Relaxed structures: P42/n Zr3Si(110) on P2/c GdTaO4(001)

1 cell of Zr3Si(110) on 3 of GdTaO4(001), with [001] along [010]; the film is strained by +0.5% and −0.9% in the plane and +0.2% along its normal. The learned potential PET-MAD placed the film on the substrate, for up to three pairs of terminations. DFT then relaxed up to 6 Å on each side of the interface, with the rest of the substrate held and the rest of the film rigid, and the same atoms of each slab alone.

The interface (21 Gd, 84 O, 16 Si, 21 Ta and 48 Zr atoms), relaxed in r2SCAN+rVV10:
190
Lattice="0 5.4617 0 -15.4229 0 0 0 0 48" pbc="T T F"
O -15.173 2.74 7.333
O -10.032 2.74 7.333
O -4.891 2.74 7.333
O -12.047 5.14 7.516
O -6.906 5.14 7.516
O -1.765 5.14 7.516
Gd -13.541 1.294 8.433
Gd -8.4 1.294 8.433
Gd -3.26 1.294 8.433
Ta -10.941 3.945 8.38
Ta -5.8 3.945 8.38
Ta -0.659 3.945 8.38
O -14.756 5.08 9.13
O -9.615 5.08 9.13
O -4.474 5.08 9.13
O -12.261 2.975 9.47
O -7.12 2.975 9.47
O -1.979 2.975 9.47
O -14.933 2.45 9.937
O -9.792 2.45 9.937
O -4.651 2.45 9.937
O -12.327 0.409 10.2
O -7.186 0.409 10.2
O -2.045 0.409 10.2
Ta -11.141 1.624 11.025
Ta -6 1.624 11.025
Ta -0.859 1.624 11.025
Gd -13.729 4.163 11.015
Gd -8.588 4.163 11.015
Gd -3.448 4.163 11.015
O -15.132 0.396 11.823
O -9.991 0.396 11.823
O -4.85 0.396 11.823
O -12.494 2.407 12.239
O -7.353 2.407 12.239
O -2.212 2.407 12.239
O -15.253 3.023 12.443
O -10.112 3.023 12.443
O -4.971 3.023 12.443
O -12.641 5.005 12.866
O -7.5 5.005 12.866
O -2.359 5.005 12.866
Gd -14.03 1.283 13.648
Gd -8.889 1.283 13.648
Gd -3.748 1.283 13.648
Ta -11.46 3.785 13.648
Ta -6.319 3.785 13.648
Ta -1.178 3.785 13.648
O -15.419 5.005 14.431
O -10.278 5.005 14.431
O -5.137 5.005 14.431
O -12.794 3.068 14.926
O -7.653 3.068 14.926
O -2.512 3.068 14.926
O -10.435 2.394 15.015
O -5.294 2.394 15.015
O -0.153 2.394 15.015
O -12.951 0.457 15.51
O -7.81 0.457 15.51
O -2.669 0.457 15.51
Ta -11.769 1.676 16.293
Ta -6.628 1.676 16.293
Ta -1.487 1.676 16.293
Gd -14.34 4.179 16.293
Gd -9.199 4.179 16.293
Gd -4.058 4.179 16.293
O -10.588 0.457 17.075
O -5.447 0.457 17.075
O -0.306 0.457 17.075
O -13.103 2.394 17.571
O -7.962 2.394 17.571
O -2.821 2.394 17.571
O -10.745 3.068 17.66
O -5.604 3.068 17.66
O -0.463 3.068 17.66
O -13.26 5.005 18.155
O -8.119 5.005 18.155
O -2.978 5.005 18.155
Gd -14.649 1.283 18.938
Gd -9.508 1.283 18.938
Gd -4.367 1.283 18.938
Ta -12.079 3.785 18.938
Ta -6.938 3.785 18.938
Ta -1.797 3.785 18.938
O -10.897 5.005 19.72
O -5.756 5.005 19.72
O -0.615 5.005 19.72
O -3.167 2.959 20.092
O -8.234 3.043 20.208
O -13.405 3.077 20.199
O -11.026 2.414 20.323
O -5.875 2.386 20.351
O -0.766 2.468 20.409
O -3.3 0.287 20.771
O -8.369 0.439 20.782
O -13.559 0.484 20.833
Ta -2.18 1.581 21.471
Gd -4.689 4.062 21.526
Ta -7.205 1.615 21.609
Ta -12.323 1.684 21.612
Gd -9.793 4.181 21.627
Gd -14.896 4.213 21.667
O -11.112 0.474 22.34
O -5.963 0.412 22.389
O -0.982 0.477 22.377
O -3.353 2.427 22.625
O -13.68 2.502 22.788
O -8.485 2.466 22.807
O -6.103 3.07 23.027
O -11.268 3.016 23.051
O -8.563 5.148 23.432
O -13.725 5.068 23.451
O -0.745 3.372 23.86
Gd -15.144 1.272 24.079
Gd -4.828 1.375 24.144
Gd -9.991 1.317 24.224
Ta -7.52 3.792 24.23
Ta -12.706 3.704 24.345
O -11.377 5.077 24.959
O -3.595 5.162 24.951
O -3.352 2.728 25.227
O -9.041 3.226 25.328
Ta -1.856 4.089 25.264
O -1.331 0.569 25.421
O -13.844 2.374 25.521
O -6.503 4.974 25.479
Zr -12.439 0.868 26.424
Zr -4.721 3.912 26.43
Zr -10.735 3.658 26.661
Zr -3.064 1.182 26.766
Zr -6.345 1.038 27.093
Zr -0.18 0.921 27.247
Zr -14.021 3.72 27.172
Zr -7.789 3.655 27.154
Zr -9.56 0.858 28.334
Zr -1.829 3.88 28.307
Si -11.957 4.915 28.755
Si -4.292 5.306 28.772
Zr -12.353 2.227 29.39
Si -7.389 2.169 29.448
Zr -4.633 2.538 29.392
Si -15.113 2.548 29.477
Zr -1.929 1.014 29.916
Zr -9.633 3.683 29.862
Zr -6.783 4.973 29.885
Zr -14.476 5.214 29.905
Zr -9.086 1.066 31.495
Zr -1.363 3.675 31.553
Zr -4.215 4.959 31.587
Zr -11.94 5.244 31.584
Zr -14.061 2.232 32.016
Si -3.598 2.171 31.991
Zr -6.365 2.523 32.017
Si -11.308 2.572 31.991
Si -14.482 4.896 32.653
Si -6.768 5.299 32.654
Zr -1.452 0.826 33.132
Zr -9.171 3.906 33.139
Zr -4.689 0.965 34.336
Zr -12.408 3.792 34.339
Zr -10.836 1.183 34.41
Zr -3.116 3.569 34.41
Zr -7.889 1.183 34.822
Zr -0.175 3.558 34.828
Zr -14.023 0.954 34.903
Zr -6.318 3.785 34.904
Zr -1.846 0.826 36.074
Zr -9.559 3.916 36.079
Si -4.253 4.907 36.608
Si -11.964 5.3 36.612
Zr -4.673 2.23 37.226
Zr -12.386 2.519 37.227
Si -15.121 2.142 37.258
Si -7.408 2.6 37.256
Zr -14.512 4.929 37.634
Zr -6.801 5.277 37.632
Zr -9.643 1.072 37.697
Zr -1.933 3.676 37.699
Zr -1.371 1.005 39.271
Zr -9.089 3.73 39.271
Zr -11.954 5.071 39.403
Zr -4.239 5.129 39.403
Si -11.344 2.271 39.782
Zr -6.394 2.322 39.834
Zr -14.109 2.417 39.837
Si -3.629 2.465 39.781
Si -6.799 5.036 40.396
Si -14.512 5.162 40.402
Zr -9.114 0.93 40.692
Zr -1.408 3.81 40.7

The strained slab of P42/n Zr3Si(110) alone (16 Si and 48 Zr atoms), relaxed in r2SCAN+rVV10:
64
Lattice="0 5.4617 0 -15.4229 0 0 0 0 28" pbc="T T F"
Zr -12.451 0.843 6.927
Zr -4.742 3.829 6.929
Zr -3.059 1.364 7.253
Zr -10.769 3.307 7.251
Zr -6.143 1.035 7.449
Zr -13.852 3.637 7.447
Zr -0.004 0.982 7.574
Zr -7.716 3.692 7.574
Zr -9.457 0.792 8.581
Zr -1.746 3.879 8.582
Si -11.874 4.843 9.169
Si -4.162 5.289 9.171
Zr -12.268 2.148 9.761
Si -7.325 2.142 9.803
Si -15.034 2.531 9.803
Zr -4.558 2.523 9.763
Zr -6.699 4.949 10.203
Zr -14.41 5.186 10.203
Zr -1.846 1.021 10.263
Zr -9.559 3.651 10.266
Zr -9.019 1.013 11.855
Zr -1.304 3.653 11.852
Zr -4.154 4.923 11.945
Zr -11.878 5.209 11.943
Si -3.537 2.135 12.35
Si -11.247 2.536 12.35
Zr -13.999 2.196 12.375
Zr -6.303 2.487 12.376
Si -14.421 4.861 13.012
Si -6.707 5.263 13.013
Zr -1.391 0.79 13.491
Zr -9.109 3.87 13.497
Zr -4.627 0.929 14.695
Zr -12.346 3.756 14.697
Zr -10.774 1.147 14.769
Zr -3.054 3.534 14.769
Zr -7.828 1.147 15.181
Zr -0.113 3.522 15.187
Zr -13.961 0.919 15.261
Zr -6.256 3.749 15.263
Zr -1.785 0.791 16.433
Zr -9.497 3.88 16.438
Si -4.191 4.872 16.966
Si -11.902 5.265 16.971
Si -15.059 2.107 17.616
Zr -4.611 2.194 17.585
Zr -12.325 2.483 17.586
Si -7.346 2.565 17.615
Zr -14.45 4.894 17.992
Zr -6.739 5.241 17.991
Zr -9.582 1.036 18.055
Zr -1.871 3.64 18.058
Zr -1.31 0.969 19.63
Zr -9.027 3.695 19.63
Zr -11.892 5.035 19.762
Zr -4.178 5.093 19.761
Si -11.283 2.236 20.141
Si -3.567 2.429 20.14
Zr -6.332 2.286 20.192
Zr -14.047 2.381 20.196
Si -6.737 5.001 20.755
Si -14.45 5.126 20.76
Zr -9.052 0.895 21.051
Zr -1.346 3.774 21.059

The interface (21 Gd, 84 O, 16 Si, 21 Ta and 48 Zr atoms), relaxed in r2SCAN+rVV10:
190
Lattice="0 5.4617 0 -15.4229 0 0 0 0 48" pbc="T T F"
O -15.173 2.74 7.387
O -10.032 2.74 7.387
O -4.891 2.74 7.387
O -12.047 5.14 7.57
O -6.906 5.14 7.57
O -1.765 5.14 7.57
Ta -10.941 3.945 8.434
Ta -5.8 3.945 8.434
Ta -0.659 3.945 8.434
Gd -13.541 1.294 8.487
Gd -8.4 1.294 8.487
Gd -3.26 1.294 8.487
O -14.756 5.08 9.184
O -9.615 5.08 9.184
O -4.474 5.08 9.184
O -12.261 2.975 9.524
O -7.12 2.975 9.524
O -1.979 2.975 9.524
O -14.933 2.45 9.99
O -9.792 2.45 9.99
O -4.651 2.45 9.99
O -12.327 0.409 10.254
O -7.186 0.409 10.254
O -2.045 0.409 10.254
Ta -11.141 1.624 11.079
Ta -6 1.624 11.079
Ta -0.859 1.624 11.079
Gd -13.729 4.163 11.069
Gd -8.588 4.163 11.069
Gd -3.448 4.163 11.069
O -15.132 0.396 11.877
O -9.991 0.396 11.877
O -4.85 0.396 11.877
O -12.494 2.407 12.293
O -7.353 2.407 12.293
O -2.212 2.407 12.293
O -15.253 3.023 12.497
O -10.112 3.023 12.497
O -4.971 3.023 12.497
O -12.641 5.005 12.919
O -7.5 5.005 12.919
O -2.359 5.005 12.919
Gd -14.03 1.283 13.702
Gd -8.889 1.283 13.702
Gd -3.748 1.283 13.702
Ta -11.46 3.785 13.702
Ta -6.319 3.785 13.702
Ta -1.178 3.785 13.702
O -15.419 5.005 14.484
O -10.278 5.005 14.484
O -5.137 5.005 14.484
O -12.794 3.068 14.98
O -7.653 3.068 14.98
O -2.512 3.068 14.98
O -10.435 2.394 15.069
O -5.294 2.394 15.069
O -0.153 2.394 15.069
O -12.951 0.457 15.564
O -7.81 0.457 15.564
O -2.669 0.457 15.564
Ta -11.769 1.676 16.347
Ta -6.628 1.676 16.347
Ta -1.487 1.676 16.347
Gd -14.34 4.179 16.347
Gd -9.199 4.179 16.347
Gd -4.058 4.179 16.347
O -10.588 0.457 17.129
O -5.447 0.457 17.129
O -0.306 0.457 17.129
O -13.103 2.394 17.624
O -7.962 2.394 17.624
O -2.821 2.394 17.624
O -10.745 3.068 17.714
O -5.604 3.068 17.714
O -0.463 3.068 17.714
O -13.26 5.005 18.209
O -8.119 5.005 18.209
O -2.978 5.005 18.209
Gd -14.649 1.283 18.991
Gd -9.508 1.283 18.991
Gd -4.367 1.283 18.991
Ta -12.079 3.785 18.991
Ta -6.938 3.785 18.991
Ta -1.797 3.785 18.991
O -10.897 5.005 19.774
O -5.756 5.005 19.774
O -0.615 5.005 19.774
O -8.267 3.029 20.223
O -3.162 2.987 20.2
O -13.421 3.053 20.208
O -11.067 2.335 20.326
O -5.889 2.424 20.435
O -0.778 2.487 20.457
O -3.216 0.291 20.84
O -8.375 0.447 20.819
O -13.632 0.454 20.899
Ta -2.177 1.613 21.602
Ta -12.428 1.713 21.585
Gd -9.727 4.16 21.563
Ta -7.193 1.628 21.668
Gd -4.641 4.094 21.739
Gd -15.077 4.304 21.749
O -5.966 0.414 22.387
O -0.858 0.68 22.54
O -11.48 0.288 22.55
O -13.708 2.665 22.688
O -3.448 2.337 22.755
O -8.556 2.448 22.797
O -11.241 2.982 22.843
O -6.195 2.958 23.238
O -8.674 5.154 23.374
O -0.975 3.368 23.575
O -3.51 4.953 23.834
O -13.948 5.142 23.777
Ta -12.394 4.102 23.978
Gd -10.1 1.269 24.219
Gd -4.917 1.251 24.264
Gd -15.027 1.693 24.308
Ta -7.724 3.841 24.323
Ta -2.204 4.098 24.89
O -9.424 3.156 25.014
O -6.414 5.144 24.965
O -12.76 2.629 25.12
O -11.24 4.985 25.102
O -1.053 0.21 25.322
O -3.494 2.663 25.502
Zr -9.952 4.123 26.743
Zr -2.323 1.281 26.808
Zr -7.11 5.424 26.892
Zr -14.966 5.357 26.985
Zr -12.801 2.452 27.216
Si -0.097 2.704 27.246
Zr -4.827 3.072 27.224
Si -7.561 2.672 27.258
Si -4.587 0.346 27.927
Si -12.339 5.219 27.935
Zr -9.851 1.269 28.4
Zr -2.159 4.204 28.52
Zr -6.631 1.403 29.639
Zr -14.42 4.037 29.597
Zr -8.275 3.995 29.644
Zr -0.591 1.382 29.661
Zr -3.477 1.628 30.062
Zr -11.185 3.837 30.061
Zr -5.055 4.213 30.135
Zr -12.776 1.251 30.173
Zr -9.508 1.195 31.335
Zr -1.798 4.258 31.382
Si -14.83 0.196 31.847
Si -7.119 5.255 31.843
Si -11.656 2.518 32.508
Zr -6.716 2.569 32.479
Zr -14.408 2.859 32.482
Si -3.951 2.923 32.504
Zr -4.566 0.135 32.914
Zr -12.289 5.304 32.913
Zr -1.715 1.403 32.963
Zr -9.429 4.039 32.966
Zr -7.126 0.128 34.635
Zr -9.985 1.396 34.586
Zr -2.278 4.035 34.583
Zr -14.851 5.304 34.637
Si -0.045 2.516 35.042
Si -7.758 2.917 35.041
Zr -5.005 2.577 35.067
Zr -12.701 2.868 35.068
Si -12.298 0.182 35.705
Si -4.584 5.241 35.704
Zr -2.193 1.188 36.159
Zr -9.905 4.239 36.164
Zr -14.36 1.296 37.394
Zr -6.652 4.139 37.393
Zr -8.251 1.541 37.511
Zr -0.541 3.89 37.513
Zr -5.077 1.322 37.948
Zr -11.143 1.439 37.879
Zr -3.429 4.002 37.881
Zr -12.786 4.111 37.951
Zr -1.858 1.232 39.138
Zr -9.57 4.199 39.142
Si -7.139 0.165 39.665
Si -14.853 5.272 39.663
Zr -14.476 2.574 40.144
Zr -6.754 2.865 40.138
Si -4.011 2.621 40.315
Si -11.728 2.816 40.318
Zr -12.283 0.07 40.512
Zr -4.568 5.369 40.512
Zr -9.394 1.41 40.609
Zr -1.686 4.035 40.616

The strained slab of P42/n Zr3Si(110) alone (16 Si and 48 Zr atoms), relaxed in r2SCAN+rVV10:
64
Lattice="0 5.4617 0 -15.4229 0 0 0 0 26.88" pbc="T T F"
Zr -14.857 0.117 6.729
Zr -2.313 1.441 6.665
Zr -10.025 4.013 6.665
Zr -7.146 5.337 6.729
Si -7.703 2.599 6.889
Si -15.414 2.856 6.892
Zr -12.69 2.601 7.034
Zr -4.977 2.853 7.031
Si -4.566 0.156 7.542
Si -12.277 5.298 7.543
Zr -9.823 1.192 8.067
Zr -2.112 4.261 8.068
Zr -6.6 1.356 9.265
Zr -0.55 1.47 9.346
Zr -8.262 3.98 9.347
Zr -14.311 4.098 9.27
Zr -3.438 1.542 9.722
Zr -11.15 3.912 9.724
Zr -12.753 1.304 9.822
Zr -5.044 4.149 9.82
Zr -9.488 1.21 11.039
Zr -1.775 4.244 11.041
Si -14.809 0.203 11.513
Si -7.097 5.262 11.509
Zr -6.695 2.576 12.145
Zr -14.387 2.866 12.147
Si -11.635 2.525 12.174
Si -3.929 2.931 12.17
Zr -4.545 0.142 12.579
Zr -1.694 1.41 12.629
Zr -9.408 4.046 12.632
Zr -12.268 5.312 12.579
Zr -2.257 4.042 14.248
Zr -7.105 0.135 14.3
Zr -9.963 1.403 14.252
Zr -14.829 5.311 14.303
Si -0.023 2.523 14.707
Zr -4.984 2.584 14.732
Zr -12.68 2.875 14.733
Si -7.736 2.924 14.707
Si -12.277 0.19 15.37
Si -4.562 5.248 15.37
Zr -2.172 1.196 15.825
Zr -9.884 4.247 15.83
Zr -14.339 1.303 17.06
Zr -6.63 4.146 17.059
Zr -8.229 1.548 17.176
Zr -0.52 3.897 17.179
Zr -11.121 1.446 17.544
Zr -3.408 4.009 17.547
Zr -5.056 1.329 17.613
Zr -12.765 4.118 17.616
Zr -1.837 1.239 18.803
Zr -9.549 4.206 18.808
Si -7.117 0.173 19.33
Si -14.832 5.279 19.328
Zr -14.454 2.581 19.809
Zr -6.732 2.872 19.804
Si -3.99 2.628 19.981
Si -11.707 2.823 19.983
Zr -12.262 0.077 20.177
Zr -4.547 5.377 20.177
Zr -9.373 1.417 20.274
Zr -1.664 4.042 20.281

The interface (21 Gd, 84 O, 16 Si, 21 Ta and 48 Zr atoms), relaxed in r2SCAN+rVV10:
190
Lattice="0 5.4617 0 -15.4229 0 0 0 0 46.08" pbc="T T F"
O -15.173 2.74 6.555
O -10.032 2.74 6.555
O -4.891 2.74 6.555
O -12.047 5.14 6.738
O -6.906 5.14 6.738
O -1.765 5.14 6.738
Ta -10.941 3.945 7.602
Ta -5.8 3.945 7.602
Ta -0.659 3.945 7.602
Gd -13.541 1.294 7.654
Gd -8.4 1.294 7.654
Gd -3.26 1.294 7.654
O -14.756 5.08 8.351
O -9.615 5.08 8.351
O -4.474 5.08 8.351
O -12.261 2.975 8.692
O -7.12 2.975 8.692
O -1.979 2.975 8.692
O -14.933 2.45 9.158
O -9.792 2.45 9.158
O -4.651 2.45 9.158
O -12.327 0.409 9.422
O -7.186 0.409 9.422
O -2.045 0.409 9.422
Ta -11.141 1.624 10.246
Ta -6 1.624 10.246
Ta -0.859 1.624 10.246
Gd -13.729 4.163 10.236
Gd -8.588 4.163 10.236
Gd -3.448 4.163 10.236
O -15.132 0.396 11.045
O -9.991 0.396 11.045
O -4.85 0.396 11.045
O -12.494 2.407 11.461
O -7.353 2.407 11.461
O -2.212 2.407 11.461
O -15.253 3.023 11.665
O -10.112 3.023 11.665
O -4.971 3.023 11.665
O -12.641 5.005 12.087
O -7.5 5.005 12.087
O -2.359 5.005 12.087
Gd -14.03 1.283 12.869
Gd -8.889 1.283 12.869
Gd -3.748 1.283 12.869
Ta -11.46 3.785 12.869
Ta -6.319 3.785 12.869
Ta -1.178 3.785 12.869
O -15.419 5.005 13.652
O -10.278 5.005 13.652
O -5.137 5.005 13.652
O -12.794 3.068 14.147
O -7.653 3.068 14.147
O -2.512 3.068 14.147
O -10.435 2.394 14.237
O -5.294 2.394 14.237
O -0.153 2.394 14.237
O -12.951 0.457 14.732
O -7.81 0.457 14.732
O -2.669 0.457 14.732
Ta -11.769 1.676 15.514
Ta -6.628 1.676 15.514
Ta -1.487 1.676 15.514
Gd -14.34 4.179 15.514
Gd -9.199 4.179 15.514
Gd -4.058 4.179 15.514
O -10.588 0.457 16.297
O -5.447 0.457 16.297
O -0.306 0.457 16.297
O -13.103 2.394 16.792
O -7.962 2.394 16.792
O -2.821 2.394 16.792
O -10.745 3.068 16.881
O -5.604 3.068 16.881
O -0.463 3.068 16.881
O -13.26 5.005 17.377
O -8.119 5.005 17.377
O -2.978 5.005 17.377
Gd -14.649 1.283 18.159
Gd -9.508 1.283 18.159
Gd -4.367 1.283 18.159
Ta -12.079 3.785 18.159
Ta -6.938 3.785 18.159
Ta -1.797 3.785 18.159
O -10.897 5.005 18.942
O -5.756 5.005 18.942
O -0.615 5.005 18.942
O -13.4 3.022 19.39
O -8.295 3.039 19.41
O -3.137 3.058 19.413
O -0.759 2.426 19.519
O -11.019 2.419 19.59
O -5.928 2.42 19.589
O -13.512 0.411 19.988
O -8.471 0.399 20.058
O -3.319 0.473 20.071
Ta -12.345 1.613 20.795
Ta -7.344 1.679 20.821
Ta -2.092 1.705 20.781
Gd -14.939 4.148 20.783
Gd -4.724 4.151 20.805
Gd -9.82 4.124 20.882
O -0.877 0.464 21.445
O -11.145 0.42 21.604
O -6.21 0.381 21.56
O -13.696 2.437 21.937
O -8.688 2.351 21.994
O -3.423 2.46 22.023
O -1.084 3.051 22.243
O -11.352 2.996 22.333
O -6.261 3.001 22.388
O -13.793 5.087 22.619
O -3.75 4.897 22.698
Gd -4.918 1.292 23.2
Gd -15.2 1.213 23.286
O -8.91 4.782 23.375
Gd -10.126 1.315 23.487
Ta -12.8 3.729 23.483
Ta -2.483 3.768 23.527
Ta -7.25 3.852 23.898
O -1.535 5.426 23.982
O -14.405 3.001 24.253
O -11.596 5.1 24.264
O -6.063 5.22 24.282
O -8.513 2.456 24.862
O -1.337 2.988 25.088
Zr -9.882 4.113 25.305
Zr -2.212 1.154 25.485
Si -4.485 2.617 25.715
Si -12.004 2.515 25.83
Zr -5.037 5.25 26.227
Zr -14.737 2.852 26.295
Zr -12.486 5.362 26.305
Si -15.223 0.167 26.5
Si -7.763 5.13 26.591
Zr -7.062 2.494 26.657
Zr -2.153 3.958 26.918
Zr -9.791 1.348 27.011
Zr -1.57 1.187 28.542
Zr -4.445 2.459 28.451
Zr -12.182 2.841 28.536
Zr -9.351 4.089 28.576
Si -11.576 0.146 28.93
Si -3.86 5.142 28.869
Zr -6.596 0.039 28.958
Zr -14.32 5.185 28.98
Si -14.723 2.443 29.537
Si -7.004 2.808 29.547
Zr -9.448 1.472 30.107
Zr -1.75 3.785 30.093
Zr -3.373 1.087 31.343
Zr -12.665 1.309 31.272
Zr -4.946 3.944 31.269
Zr -11.093 4.162 31.343
Zr -0.432 1.075 31.762
Zr -6.576 1.302 31.837
Zr -14.28 3.933 31.836
Zr -8.147 4.162 31.755
Zr -9.813 1.435 33.041
Zr -2.093 3.816 33.034
Si -4.493 2.427 33.518
Si -12.205 2.83 33.522
Zr -12.627 0.031 34.157
Si -7.661 0.096 34.179
Si -15.379 5.152 34.183
Zr -4.896 5.203 34.154
Zr -2.183 1.211 34.641
Zr -14.745 2.477 34.588
Zr -7.045 2.769 34.589
Zr -9.897 4.037 34.638
Zr -9.33 1.201 36.286
Zr -12.195 2.508 36.325
Zr -4.484 2.731 36.324
Zr -1.614 4.037 36.288
Si -3.849 0.089 36.718
Si -11.565 5.149 36.718
Zr -6.612 5.146 36.749
Zr -14.33 0.094 36.751
Si -7.014 2.379 37.378
Si -14.721 2.86 37.384
Zr -1.703 1.382 37.958
Zr -9.416 3.852 37.952
Zr -11.087 1.248 38.897
Zr -3.38 3.991 38.898
Zr -5.039 1.181 39.075
Zr -12.748 4.059 39.082
Zr -8.058 0.813 39.331
Zr -0.347 4.422 39.337
Zr -14.082 1.4 39.584
Zr -6.381 3.837 39.585

The strained slab of P42/n Zr3Si(110) alone (16 Si and 48 Zr atoms), relaxed in r2SCAN+rVV10:
64
Lattice="0 5.4617 0 -15.4229 0 0 0 0 28" pbc="T T F"
Zr -2.174 1.284 6.945
Zr -9.886 3.823 6.946
Si -12.217 2.496 7.256
Si -4.507 2.611 7.257
Zr -12.63 5.238 7.815
Zr -4.919 5.33 7.815
Si -7.671 5.146 7.856
Si -15.382 5.422 7.853
Zr -7.089 2.46 8.223
Zr -14.8 2.645 8.222
Zr -9.96 1.152 8.389
Zr -2.246 3.956 8.388
Zr -1.687 1.13 9.947
Zr -4.528 2.393 10
Zr -12.242 2.715 9.999
Zr -9.4 3.977 9.952
Si -11.642 0.031 10.399
Zr -14.388 5.118 10.426
Si -3.928 5.078 10.397
Zr -6.675 5.449 10.427
Si -14.783 2.343 11.034
Si -7.07 2.761 11.035
Zr -9.484 1.369 11.573
Zr -1.772 3.735 11.57
Zr -12.727 1.241 12.748
Zr -5.008 3.876 12.745
Zr -3.435 1.019 12.82
Zr -11.155 4.094 12.82
Zr -0.494 1.007 13.238
Zr -8.209 4.094 13.231
Zr -6.638 1.234 13.313
Zr -14.342 3.865 13.312
Zr -9.875 1.367 14.517
Zr -2.155 3.748 14.51
Si -4.555 2.359 14.994
Si -12.267 2.762 14.998
Zr -4.958 5.135 15.63
Zr -12.689 5.425 15.633
Si -7.723 0.028 15.655
Si -0.018 5.084 15.659
Zr -2.245 1.143 16.117
Zr -14.807 2.409 16.064
Zr -7.107 2.7 16.065
Zr -9.959 3.968 16.114
Zr -9.392 1.133 17.762
Zr -12.257 2.44 17.801
Zr -4.546 2.663 17.8
Zr -1.676 3.968 17.764
Zr -14.392 0.026 18.227
Si -3.911 0.021 18.194
Si -11.627 5.081 18.194
Zr -6.674 5.078 18.226
Si -7.076 2.311 18.854
Si -14.783 2.792 18.86
Zr -1.765 1.314 19.434
Zr -9.478 3.784 19.428
Zr -11.149 1.18 20.373
Zr -3.442 3.923 20.374
Zr -5.101 1.113 20.551
Zr -12.81 3.991 20.558
Zr -8.12 0.745 20.807
Zr -0.409 4.354 20.813
Zr -14.144 1.332 21.06
Zr -6.443 3.769 21.061
